Relaxed structures from a DFT study of As on N's site in InAl7N8 (Cm)

They can include metastable forms and reference structures, such as a clean host or a free molecule. Learned potentials proposed many of the starting structures, and made any amorphous part.

A periodic cell (Al28AsIn4N31, charge +1, atomic moments summing to 0.7 μB), relaxed in r2SCAN:
64
Lattice="-5.0701 6.3149 5.4776 5.0701 6.3149 -5.4776 -5.1002 6.3149 -5.4806" pbc="T T T"
Al -0.023 11.042 -8.198
N -0.729 9.457 -7.508
Al -2.587 9.47 -7.371
Al -2.521 12.632 -7.283
Al -2.632 15.758 -7.281
N -0.585 12.574 -7.192
N -3.064 9.503 -5.492
In -0.124 9.521 -5.544
N 1.983 9.475 -5.487
In -5.083 12.643 -5.468
N -2.986 12.627 -5.45
Al -0.021 12.602 -5.373
Al -5.118 15.758 -5.429
N -3.178 15.781 -5.429
N -0.609 7.783 -4.466
Al 2.017 7.84 -4.526
Al -2.538 7.893 -4.506
N -5.75 10.895 -4.494
Al -2.531 11.076 -4.498
Al -2.542 14.202 -4.512
N -5.762 14.304 -4.464
N -5.759 17.253 -4.466
As -5.867 7.987 -4.436
N -0.676 11.154 -4.433
Al -0.008 4.789 -2.759
N -3.194 4.718 -2.707
N 1.906 4.766 -2.72
Al -0.094 7.876 -2.659
Al -5.098 10.991 -2.726
N -3.195 11.007 -2.714
Al -0.009 11.028 -2.734
Al -5.083 14.207 -2.739
N -3.179 14.214 -2.708
N -3.091 7.898 -2.648
N 1.792 7.86 -2.635
Al -4.953 7.86 -2.399
N -0.74 12.602 -2.01
N -0.581 3.197 -1.895
N -0.721 6.288 -1.931
N -5.795 9.458 -1.89
Al -7.563 12.619 -1.871
N -5.675 12.611 -1.873
Al -2.519 3.148 -1.816
Al -2.579 6.27 -1.787
Al -2.485 9.491 -1.786
N -0.588 9.486 -1.782
Al -2.635 12.612 -1.823
Al 0.161 3.344 -0.182
In 0.158 12.412 -0.179
N -2.958 9.462 0.033
N -7.956 12.618 -0.006
Al -5.206 12.584 -0.018
N -3.282 12.554 -0.014
N -3.146 6.294 0.053
In -5.059 9.489 0.065
Al -2.546 11.063 0.946
Al -2.555 4.69 0.951
N -5.738 7.776 1.016
Al -2.536 7.877 0.962
Al -7.611 11.023 0.98
N -5.765 11.163 1.019
N -3.163 4.726 2.773
Al -5.099 7.872 2.751
N -3.185 7.865 2.768

A periodic cell (Al28AsIn4N31, charge +3, atomic moments summing to 0.6 μB), relaxed in r2SCAN:
64
Lattice="-5.0701 6.3149 5.4776 5.0701 6.3149 -5.4776 -5.1002 6.3149 -5.4806" pbc="T T T"
Al 0.001 11.052 -8.226
N -0.685 9.459 -7.55
Al -2.529 9.457 -7.44
Al -2.537 12.616 -7.28
Al -2.652 15.752 -7.252
N -0.59 12.589 -7.235
Al -4.755 9.65 -5.848
In -0.167 9.566 -5.579
N -2.922 6.346 -5.47
In -5.022 6.385 -5.522
N -2.952 9.485 -5.511
N 1.989 9.454 -5.504
In -5.094 12.61 -5.466
N -3.005 12.59 -5.44
Al -0.011 12.609 -5.386
Al -5.111 15.81 -5.429
N -3.179 15.784 -5.422
N -0.475 7.785 -4.464
Al 1.744 7.845 -4.481
Al -2.443 7.881 -4.51
N -5.76 10.598 -4.474
Al -2.491 11.08 -4.475
Al -2.554 14.199 -4.52
N -5.748 14.292 -4.481
N -5.736 17.352 -4.486
N -0.633 11.173 -4.405
As -6.091 8.549 -4.345
Al -0.007 4.796 -2.801
Al -5.059 14.193 -2.755
N -3.182 4.716 -2.716
N 1.907 4.755 -2.726
N -3.091 7.896 -2.688
Al -5.062 10.976 -2.674
N -3.179 11.016 -2.708
Al 0.006 11.054 -2.673
N -3.167 14.204 -2.717
N 1.776 7.845 -2.591
Al -0.102 7.881 -2.589
Al -4.922 7.859 -2.359
N -0.568 3.188 -1.95
Al -2.511 3.14 -1.858
N -0.724 6.264 -1.917
N -5.783 9.441 -1.878
Al -7.588 12.619 -1.861
N -5.68 12.596 -1.893
N -0.708 12.638 -1.945
Al -2.576 6.25 -1.802
Al -2.475 9.501 -1.783
N -0.592 9.496 -1.773
Al -2.6 12.631 -1.818
Al -5.176 12.561 -0.056
N -3.126 6.283 0.041
N -2.944 9.469 0.033
N -3.231 12.585 -0.002
In -5.045 9.482 0.1
Al -2.523 7.876 0.95
Al -2.524 11.079 0.94
Al -2.635 4.689 0.96
N -5.748 7.762 0.991
Al -7.638 11.039 0.958
N -5.779 11.179 0.983
Al -5.086 7.855 2.713
N -3.172 7.861 2.747
N -3.149 4.716 2.781

A periodic cell (Al28AsIn4N31, charge +6), relaxed in r2SCAN:
64
Lattice="-5.0701 6.3149 5.4776 5.0701 6.3149 -5.4776 -5.1002 6.3149 -5.4806" pbc="T T T"
Al -0.009 11.038 -8.195
N -0.597 9.433 -7.476
Al -2.439 9.297 -7.395
Al 2.428 9.432 -7.408
Al -2.503 12.62 -7.282
Al -2.634 15.733 -7.289
N -0.596 12.591 -7.23
Al -4.054 10.664 -6.125
N -2.817 9.49 -5.459
In -0.213 9.561 -5.493
N -3.138 12.4 -5.471
N -2.971 6.338 -5.443
In -5.083 6.375 -5.416
N 2.27 9.359 -5.413
N -3.198 15.728 -5.439
Al -5.134 15.837 -5.397
N -5.653 10.77 -4.63
N -0.402 7.75 -4.462
Al 1.705 7.749 -4.466
Al -2.457 7.866 -4.501
Al -2.594 14.144 -4.516
N -0.54 11.204 -4.354
N -5.82 14.411 -4.384
N -5.808 17.34 -4.417
Al -2.381 11.06 -4.322
Al -0.14 4.796 -2.837
Al -5.052 10.947 -2.751
N -3.187 4.701 -2.717
N -3.135 7.882 -2.716
N -3.167 10.995 -2.655
Al -5.062 14.147 -2.71
N -3.177 14.145 -2.705
N 1.852 7.814 -2.634
Al -0.069 7.885 -2.587
Al 0.027 11.055 -2.598
N 1.788 4.652 -2.518
Al -4.96 7.844 -2.439
N -5.812 9.391 -2.048
N -0.738 6.275 -1.935
N -5.686 12.543 -1.896
N -0.715 12.634 -1.862
Al -2.611 6.261 -1.821
Al -2.496 9.469 -1.752
Al -7.597 12.584 -1.826
Al -2.603 12.583 -1.767
N -0.588 3.167 -1.673
N -0.597 9.47 -1.747
Al -5.18 12.5 -0.073
N -3.12 6.296 0.036
In -0.186 6.505 0.043
In -5.131 9.426 -0.011
N -3.24 12.524 0.039
Al -5.06 6.324 0.104
N -3.025 9.451 0.05
As -0.928 2.78 0.16
Al -7.678 11.009 0.932
Al -2.638 4.776 1.019
N -5.789 7.753 1.044
Al -2.592 7.901 0.983
Al -2.59 11.013 0.98
N -5.819 11.112 0.958
N -3.145 4.702 2.803
Al -5.083 7.818 2.777
N -3.189 7.816 2.775

A periodic cell (Al28AsIn4N31, charge +5, atomic moments summing to 0.7 μB), relaxed in r2SCAN:
64
Lattice="-5.0701 6.3149 5.4776 5.0701 6.3149 -5.4776 -5.1002 6.3149 -5.4806" pbc="T T T"
Al 0.009 11.018 -8.22
N -0.673 9.447 -7.508
Al -2.528 9.445 -7.43
Al -2.519 12.583 -7.296
N -0.584 12.57 -7.25
Al -2.744 15.773 -7.247
Al -4.745 9.742 -5.812
In -0.152 9.587 -5.557
N -2.958 6.352 -5.451
N -2.966 9.478 -5.489
N -2.99 12.592 -5.458
In -5.073 12.687 -5.486
In -5.081 6.414 -5.446
N 2.102 9.408 -5.419
Al -0.024 12.62 -5.387
Al -5.115 15.819 -5.417
N -3.176 15.776 -5.43
N -0.439 7.771 -4.487
Al 1.594 7.767 -4.529
Al -2.43 7.877 -4.526
N -5.751 10.715 -4.494
Al -2.477 11.088 -4.478
Al -2.556 14.197 -4.514
N -5.76 14.319 -4.466
N -5.748 17.336 -4.471
N -0.613 11.184 -4.388
As -6.358 8.929 -4.053
Al 0.001 4.765 -2.808
N -3.169 4.692 -2.693
N 1.906 4.733 -2.73
N 1.84 7.839 -2.659
N -3.041 7.884 -2.709
N -3.154 11.022 -2.714
Al -5.016 11.051 -2.712
Al -5.06 14.192 -2.743
N -3.167 14.2 -2.709
Al -0.11 7.882 -2.605
Al 0.002 11.081 -2.642
Al -4.814 7.763 -2.335
N -5.803 9.362 -2.134
Al -2.483 3.118 -1.852
N -0.557 3.165 -1.884
N -0.687 6.258 -1.939
N -5.697 12.584 -1.888
N -0.701 12.665 -1.898
Al -2.535 6.228 -1.81
Al -2.451 9.506 -1.799
N -0.561 9.489 -1.775
Al -7.611 12.636 -1.847
Al -2.59 12.634 -1.814
Al -5.193 12.513 -0.08
N -3.144 6.314 0.011
N -2.976 9.462 -0.006
N -3.241 12.55 -0.018
In -5.069 9.464 0.051
Al -2.532 7.891 0.946
Al -2.536 11.057 0.936
Al -2.683 4.787 0.965
N -5.749 7.774 0.991
Al -7.662 11.032 0.965
N -5.796 11.139 0.963
Al -5.07 7.862 2.728
N -3.168 7.865 2.74
N -3.156 4.737 2.786

A periodic cell (Al28AsIn4N31, charge +4), relaxed in r2SCAN:
64
Lattice="-5.0701 6.3149 5.4776 5.0701 6.3149 -5.4776 -5.1002 6.3149 -5.4806" pbc="T T T"
Al -0.039 11 -8.158
N -0.74 9.424 -7.45
Al -2.621 9.437 -7.293
N -0.635 12.578 -7.299
Al -2.546 12.657 -7.305
Al -2.782 15.842 -7.033
N -3.202 9.438 -5.457
In -0.017 9.388 -5.506
N -3.013 12.592 -5.468
Al -0.098 12.608 -5.472
N 2.134 9.227 -5.425
As 2.519 7.225 -5.265
N -3.269 15.81 -5.307
N -5.822 7.9 -4.552
Al -2.541 11.02 -4.573
Al -2.586 14.189 -4.566
Al -2.585 7.944 -4.478
N -5.892 10.767 -4.47
N -0.653 11.101 -4.52
N -5.8 14.25 -4.489
N -5.747 17.26 -4.456
N -0.712 7.777 -4.427
Al -0.016 10.983 -2.791
Al -5.116 14.195 -2.759
N -3.212 14.228 -2.797
Al -0.03 4.739 -2.741
N 1.871 4.736 -2.658
Al -5.067 7.768 -2.676
N -3.214 7.912 -2.708
Al 0.02 7.867 -2.708
Al -5.092 11.027 -2.739
N -3.182 11.044 -2.741
N -3.203 4.698 -2.624
N 1.918 8.007 -2.541
N -5.906 9.413 -2.091
N -0.576 12.589 -2.064
Al -2.444 12.678 -2.115
N -0.712 6.294 -1.968
Al -7.63 12.623 -1.95
Al -2.488 3.09 -1.871
N -0.593 3.117 -1.872
N -5.713 12.592 -1.862
Al -2.588 6.317 -1.837
Al -2.491 9.493 -1.834
N -0.586 9.463 -1.81
Al 0.007 3.12 -0.1
In -5.1 9.451 -0.076
In -10.043 12.506 -0.109
In -0.011 6.244 -0.01
N -3.211 6.356 -0.022
N -2.993 9.519 -0.007
N -7.919 12.601 -0.006
Al -5.842 12.597 0.011
Al -0.096 9.421 0.053
Al -2.63 4.892 0.884
N -5.778 7.777 0.947
Al -2.558 7.9 0.924
N -5.788 11.081 1.008
Al -2.478 10.879 1.145
Al -7.667 10.979 1.08
Al -1.962 2.733 1.791
N -3.15 4.662 2.702
Al -5.063 7.882 2.664
N -3.176 7.878 2.721

A periodic cell (Al28AsIn4N31, charge +1, atomic moments summing to 0.6 μB), relaxed in r2SCAN:
64
Lattice="-5.0701 6.3149 5.4776 5.0701 6.3149 -5.4776 -5.1002 6.3149 -5.4806" pbc="T T T"
Al 0.006 11.028 -8.137
N -0.726 9.453 -7.428
Al -2.611 9.426 -7.26
Al -2.512 12.628 -7.299
N -0.6 12.629 -7.298
Al -2.612 15.83 -7.261
N -2.944 6.313 -5.475
Al -0.617 6.31 -5.451
In 0.013 9.417 -5.474
Al -5.096 9.499 -5.466
N -3.184 9.468 -5.462
N 2.128 9.479 -5.461
In -5.066 12.628 -5.489
N -2.962 12.628 -5.477
Al -0.039 12.628 -5.45
Al -5.098 15.757 -5.466
N -3.186 15.787 -5.464
Al -2.53 11.022 -4.592
Al -2.53 14.235 -4.593
Al -2.653 7.935 -4.474
N -5.762 10.943 -4.488
N -0.658 11.14 -4.502
N -5.762 14.313 -4.488
N -0.796 7.835 -4.413
N -5.631 8.035 -4.43
N -5.635 17.221 -4.43
Al 2.709 8.141 -4.308
N -3.182 11.003 -2.804
Al 0.006 11.034 -2.768
N -3.183 14.256 -2.806
N -3.187 4.714 -2.654
Al -0.032 4.746 -2.719
Al -5.063 7.914 -2.66
N -3.186 7.913 -2.654
Al -0.031 7.88 -2.72
Al -5.115 11.045 -2.745
Al -5.116 14.212 -2.745
N 1.902 4.706 -2.64
N 1.904 7.919 -2.643
Al -2.483 12.631 -2.167
N -0.697 6.313 -1.956
N -5.796 9.489 -1.951
N -0.622 12.628 -2.04
Al -7.676 12.628 -1.896
N -5.788 12.628 -1.891
Al -2.485 3.139 -1.831
N -0.58 3.14 -1.814
Al -2.582 6.313 -1.812
Al -2.485 9.488 -1.831
N -0.579 9.486 -1.815
N -3.159 6.314 0.023
In -5.057 9.525 0.004
N -2.942 9.463 0.017
As -3.29 12.627 -0.017
In -0.051 12.628 -0.03
Al -2.527 4.772 0.945
Al -2.527 7.855 0.945
N -5.728 7.801 0.976
Al -7.726 11.005 1.003
N -5.87 11.102 1.067
Al -2.365 10.799 1.174
N -3.176 4.73 2.735
Al -5.065 7.908 2.71
N -3.176 7.897 2.735

A periodic cell (Al56AsIn8N63), relaxed in r2SCAN:
128
Lattice="-10.1702 -6.3149 -0.003 10.1702 -6.3149 0.003 0.0301 -6.3149 10.9582" pbc="T T T"
N -2.959 -9.566 0.012
Al -0.01 -9.49 0.02
N 1.911 -9.466 0.01
In -5.069 -9.442 0.016
N -8.01 -6.315 0
Al -5.594 -6.314 0.034
As -3.249 -6.314 0.02
In -0.107 -6.314 -0.001
N 2.054 -6.315 0.007
Al 5.045 -6.315 0.038
N 7 -6.315 0.024
In -5.069 -3.187 0.016
N 1.911 -3.163 0.01
N -2.959 -3.064 0.012
Al -0.01 -3.139 0.02
Al 2.525 -7.882 0.949
Al 2.525 -4.747 0.949
Al -2.536 -11.105 0.959
N -0.649 -10.954 1.016
Al 2.464 -11.003 0.99
N -0.582 -8.061 1.049
Al -7.705 -7.941 0.987
N 4.41 -7.786 1.007
Al 7.634 -7.84 0.962
N 4.41 -4.844 1.008
N -0.582 -4.568 1.049
N -0.649 -1.675 1.017
Al -2.434 -8.144 1.109
N -5.867 -7.839 1.067
N -5.868 -4.789 1.067
Al -2.434 -4.485 1.108
N -3.182 -11.076 2.765
Al 5.063 -11.062 2.763
Al -0.03 -11.035 2.773
N 1.87 -11.03 2.795
N -8.3 -7.914 2.791
Al -5.107 -7.883 2.76
N -3.187 -7.926 2.833
Al 0.025 -7.918 2.785
N 1.924 -7.912 2.779
Al 5.063 -7.876 2.751
N 6.988 -7.868 2.768
Al 10.14 -7.909 2.777
Al 5.063 -4.753 2.751
N -3.187 -4.703 2.832
Al 0.025 -4.711 2.785
N 1.924 -4.718 2.779
N -0.723 -9.473 3.533
N -5.797 -6.315 3.524
N 4.38 -6.315 3.526
N -0.723 -3.156 3.534
Al -2.504 -12.63 3.655
N -0.589 -12.629 3.671
Al 2.48 -12.63 3.659
Al -7.575 -9.472 3.66
N -5.663 -9.478 3.672
Al -2.609 -9.498 3.696
Al 2.595 -9.472 3.663
N 4.507 -9.467 3.675
Al 7.561 -9.446 3.699
Al -2.498 -6.315 3.651
N -0.572 -6.314 3.661
Al 2.498 -6.315 3.662
In -5.068 -12.63 5.479
N -2.954 -12.63 5.479
Al -0.005 -12.63 5.513
N 1.946 -12.63 5.511
N -8.037 -9.47 5.486
Al -5.105 -9.475 5.517
N -3.157 -9.469 5.509
In 0.028 -9.467 5.477
N 2.133 -9.475 5.489
Al 5.066 -9.47 5.52
N 7.013 -9.476 5.512
In -5.066 -6.315 5.478
N -2.958 -6.315 5.484
Al -0.023 -6.315 5.516
N 1.93 -6.315 5.508
In 0.028 -3.164 5.477
Al -2.519 -14.232 6.387
Al 2.572 -14.21 6.435
Al 7.631 -11.054 6.437
Al -7.617 -11.049 6.428
Al -2.52 -11.028 6.387
Al 2.572 -11.05 6.435
Al -2.539 -7.89 6.434
Al 2.553 -7.895 6.431
N -0.641 -14.101 6.48
N -0.642 -11.159 6.481
N -5.744 -10.939 6.486
N 4.445 -10.937 6.5
N -5.725 -8.007 6.497
N 4.426 -8.006 6.49
N -0.662 -7.782 6.487
N -0.662 -4.848 6.487
N -3.166 -14.256 8.157
Al 0.044 -14.21 8.212
N 1.945 -14.203 8.238
Al 5.085 -14.229 8.247
N -8.285 -11.052 8.225
N 1.945 -11.057 8.238
Al 10.151 -11.06 8.229
Al -5.089 -11.046 8.226
N -3.166 -11.005 8.157
Al 0.044 -11.05 8.212
Al 5.086 -11.03 8.247
N 7.002 -11.036 8.246
N -3.169 -7.909 8.242
Al -0.019 -7.885 8.226
N 1.886 -7.893 8.228
Al 5.081 -7.9 8.229
Al -2.474 -12.63 8.834
N -0.607 -12.63 8.93
N -5.767 -9.486 9.013
N 4.403 -9.459 9.016
N -0.698 -6.315 9
Al -2.486 -15.783 9.13
N -0.567 -15.78 9.138
Al 2.513 -15.794 9.13
Al -7.639 -12.63 9.067
N -5.761 -12.63 9.075
Al 2.587 -12.63 9.145
N 4.515 -12.63 9.15
Al 7.576 -12.63 9.134
Al -2.486 -9.476 9.13
N -0.567 -9.479 9.138
Al 2.513 -9.465 9.13
In -10.12 -12.63 10.94

A periodic cell (Al56AsIn8N63, charge +2, atomic moments summing to 1.3 μB), relaxed in r2SCAN:
128
Lattice="-10.1702 -6.3149 -0.003 10.1702 -6.3149 0.003 0.0301 -6.3149 10.9582" pbc="T T T"
In -5.071 -9.471 0.003
Al 0 -9.492 0.009
N 1.917 -9.455 0.013
N -7.934 -6.313 -0.002
Al -5.889 -6.312 0.029
In -0.051 -6.31 0.015
N 2.069 -6.313 0.009
Al 5.055 -6.314 0.038
N 7.011 -6.316 0.017
In -5.072 -3.155 0.007
N 1.917 -3.172 0.015
Al -0.004 -3.137 0.014
N -2.959 -3.046 0.005
As -3.32 -6.305 0.066
Al -2.526 -11.127 0.958
N -0.63 -10.956 1.013
Al 2.463 -10.96 1.014
N -0.605 -8.051 1.036
Al -7.707 -7.98 1.009
Al 2.542 -7.875 0.958
N 4.417 -7.778 1.015
Al 7.646 -7.821 0.964
Al 2.543 -4.751 0.958
N 4.419 -4.848 1.014
N -0.609 -4.576 1.041
N -0.628 -1.669 1.014
Al -2.422 -8.241 1.119
N -5.834 -7.839 1.054
N -5.836 -4.786 1.057
Al -2.433 -4.396 1.133
N -3.171 -11.075 2.764
Al 5.054 -11.057 2.778
Al -0.025 -11.037 2.779
N 1.88 -11.024 2.798
N -8.289 -7.917 2.794
Al -5.117 -7.881 2.771
N -3.191 -7.905 2.797
Al 0.025 -7.913 2.79
N 1.92 -7.91 2.773
Al 5.071 -7.87 2.757
N 6.999 -7.866 2.77
Al 10.146 -7.905 2.784
Al 5.071 -4.756 2.756
N -3.191 -4.712 2.816
Al 0.026 -4.711 2.79
N 1.921 -4.717 2.773
N -0.727 -9.469 3.527
N -5.799 -6.312 3.521
N 4.383 -6.313 3.528
N -0.724 -3.155 3.53
Al -2.496 -12.629 3.663
N -0.583 -12.627 3.68
Al 2.48 -12.629 3.669
Al -7.571 -9.479 3.666
N -5.655 -9.476 3.67
Al -2.607 -9.508 3.699
Al 2.598 -9.462 3.67
N 4.512 -9.464 3.674
Al 7.563 -9.438 3.704
Al -2.485 -6.309 3.655
N -0.57 -6.313 3.655
Al 2.5 -6.314 3.661
N -2.958 -12.632 5.49
Al -0.003 -12.63 5.523
N 1.942 -12.63 5.514
In -10.142 -9.476 5.477
N -8.038 -9.466 5.486
Al -5.11 -9.471 5.52
N -3.159 -9.464 5.51
In 0.025 -9.47 5.48
N 2.129 -9.479 5.489
Al 5.061 -9.474 5.522
N 7.011 -9.483 5.512
In -5.069 -6.315 5.479
N -2.96 -6.317 5.473
Al -0.015 -6.315 5.514
N 1.935 -6.315 5.506
In 5.096 -6.316 5.481
Al -2.522 -14.242 6.375
Al 2.572 -14.206 6.436
Al 2.571 -11.053 6.436
Al 7.637 -11.063 6.432
Al -7.614 -11.045 6.417
Al -2.521 -11.026 6.378
Al -2.532 -7.884 6.431
Al 2.553 -7.9 6.419
N -0.65 -14.098 6.497
N -0.652 -11.163 6.498
N -5.74 -10.94 6.491
N 4.443 -10.939 6.501
N -5.726 -8.006 6.499
N 4.427 -8.006 6.493
N -0.655 -7.782 6.486
N -0.657 -4.849 6.485
N -3.172 -14.264 8.179
Al 0.047 -14.22 8.221
N 1.939 -14.194 8.243
Al 5.092 -14.222 8.243
N 1.936 -11.066 8.242
Al 10.157 -11.063 8.222
N -8.272 -11.049 8.222
Al -5.097 -11.028 8.225
N -3.172 -11.013 8.196
Al 0.043 -11.043 8.222
Al 5.091 -11.04 8.242
N 7.009 -11.045 8.239
N -3.16 -7.909 8.237
Al -0.013 -7.885 8.221
N 1.898 -7.897 8.226
Al 5.073 -7.922 8.225
Al -2.459 -12.646 8.732
Al -7.648 -12.63 9.023
N -0.644 -12.633 8.968
N -5.768 -9.48 9.013
N 4.402 -9.468 9.014
N -0.674 -6.316 9.01
Al -2.476 -15.814 9.121
N -0.561 -15.785 9.138
Al 2.515 -15.783 9.126
N -5.722 -12.631 9.093
Al 2.604 -12.629 9.143
Al 7.59 -12.633 9.131
Al -2.475 -9.453 9.13
N -0.563 -9.477 9.141
Al 2.514 -9.479 9.127
N 4.523 -12.631 9.153
In -10.09 -12.628 10.943
N -2.93 -15.904 10.956

A periodic cell (Al56AsIn8N63, charge +4), relaxed in r2SCAN:
128
Lattice="-10.1702 -6.3149 -0.003 10.1702 -6.3149 0.003 0.0301 -6.3149 10.9582" pbc="T T T"
Al 0.065 -9.469 0.01
N 1.964 -9.48 0.013
N -2.949 -9.24 0.03
N -7.931 -6.356 0.017
In 0.002 -6.355 0.006
N 2.119 -6.333 0.014
Al 5.081 -6.334 0.038
N 7.065 -6.297 0.042
N -2.91 -3.164 0.043
N 1.929 -3.219 0.005
As -3.452 -7.146 0.138
N -5.139 -7.602 0.911
Al -2.535 -11.104 1.01
Al 2.505 -10.952 1.038
N -0.667 -10.891 1.024
Al -8.202 -7.969 0.97
Al 2.582 -7.891 0.971
Al 7.705 -7.868 0.97
N 4.463 -7.788 1.017
N 4.456 -4.86 1.037
N -5.793 -4.807 1.023
Al 2.559 -4.785 0.977
N -0.599 -4.65 1.042
N -0.472 -1.68 0.992
N -0.417 -8.052 1.108
Al -2.391 -4.493 1.192
Al -2.116 -8.375 1.553
Al -0.035 -14.232 2.837
Al -5.073 -11.069 2.784
N -3.149 -11.052 2.788
Al -0.005 -11.034 2.793
N 1.897 -11.037 2.796
N -8.272 -7.926 2.791
Al -4.975 -7.867 2.824
N 2.018 -7.922 2.806
Al 5.102 -7.887 2.764
N 7.053 -7.893 2.757
Al -5.097 -4.776 2.757
N -3.174 -4.796 2.812
Al 0.062 -4.74 2.806
N 1.956 -4.728 2.778
Al 0.161 -7.904 2.871
N -3.104 -7.962 3.035
N -0.712 -9.463 3.527
N -5.784 -6.341 3.503
N 4.431 -6.319 3.532
N -0.715 -3.187 3.519
N -5.63 -9.456 3.641
Al -2.486 -12.645 3.674
N -0.573 -12.627 3.676
Al 2.504 -12.641 3.671
Al -7.541 -9.48 3.661
Al 2.643 -9.488 3.69
N 4.553 -9.495 3.665
Al 7.571 -9.479 3.708
N -0.52 -6.322 3.693
Al 2.554 -6.317 3.686
Al -2.429 -6.335 3.753
Al -2.584 -9.557 3.861
In -5.062 -12.644 5.496
N -2.949 -12.643 5.488
Al 0.01 -12.643 5.529
N 1.954 -12.645 5.505
In -10.122 -9.488 5.477
N -8.018 -9.472 5.476
Al -5.108 -9.475 5.538
In 0.033 -9.496 5.51
N 2.134 -9.504 5.492
Al 5.079 -9.495 5.521
N 7.025 -9.503 5.508
In -5.062 -6.323 5.482
N -2.954 -6.318 5.543
Al 0.014 -6.323 5.548
N 1.958 -6.325 5.518
N -3.162 -9.51 5.619
Al -2.508 -14.251 6.362
Al 2.576 -14.215 6.442
Al -2.527 -11.076 6.449
Al 2.575 -11.077 6.44
Al -7.605 -11.05 6.416
Al 2.559 -7.922 6.411
N -0.636 -14.113 6.492
N -0.653 -11.191 6.508
Al 7.649 -11.057 6.459
N 4.449 -10.952 6.506
N -5.738 -10.947 6.484
N -5.721 -8.008 6.505
N 4.426 -8.03 6.477
Al -2.53 -7.899 6.475
N -0.654 -7.798 6.49
N -0.647 -4.848 6.491
N -3.185 -14.287 8.136
Al 0.04 -14.215 8.223
N -8.276 -11.054 8.222
Al 0.021 -11.098 8.232
N 1.923 -11.1 8.248
Al 5.101 -11.051 8.238
Al 10.168 -11.054 8.215
Al -5.116 -11.039 8.222
Al -5.069 -7.916 8.242
Al -0.018 -7.914 8.218
N 1.881 -7.927 8.217
Al 5.059 -7.927 8.202
N 1.937 -14.2 8.253
N -3.195 -11.065 8.26
N 7.02 -11.022 8.288
N -3.15 -7.929 8.288
Al -2.554 -12.694 8.826
Al -7.668 -12.654 8.969
N -0.716 -12.666 9.018
N -5.757 -9.482 9.012
N 4.387 -9.476 9.002
N -0.673 -6.323 8.98
Al -2.445 -15.768 9.09
Al 2.53 -15.793 9.12
N -5.769 -12.64 9.06
Al 2.628 -12.647 9.14
Al 7.596 -12.634 9.126
Al -2.478 -9.504 9.134
N -0.57 -9.512 9.133
Al 2.496 -9.503 9.096
N -0.547 -15.787 9.16
N 4.551 -12.634 9.163
In 0.007 -18.853 10.907
Al -5.95 -12.587 10.912
Al -0.005 -9.541 10.932
In 5.031 -9.521 10.944
In -5.02 -9.475 10.952
